Relaxed structures from a DFT study of the gas-phase insertion TaBr5 + SiF2 → Ta(SiBrF2)Br4

They can include metastable forms and fragments. Learned potentials proposed many of the starting structures.

A free molecule (5 Br, 2 F, 1 Si and 1 Ta atoms, singlet), relaxed in ωB97X-D3(BJ):
9
pbc="F F F"
Ta 0.347 -0.418 0.947
Br -0.62 -2.402 -0.11
Br 2.614 -1.246 1.206
Br 0.811 1.959 1.294
Br -0.904 -0.662 2.976
F -1.048 2.145 -1.34
Si -0.756 0.604 -1.106
F -1.79 -0.118 -2.068
Br 1.345 0.138 -1.799

The reactants' complex (5 Br, 2 F, 1 Si and 1 Ta atoms, singlet), relaxed in ωB97X-D3(BJ):
9
pbc="F F F"
Ta 0.945 0.048 0.174
Br 0.218 2.346 0.574
Br 1.031 -2.348 -0.393
Br -1.081 -0.634 1.693
Br 2.561 -0.043 1.93
Br 2.346 0.658 -1.695
F -0.744 0.015 -1.202
Si -2.263 -0.723 -0.645
F -3.012 0.682 -0.436
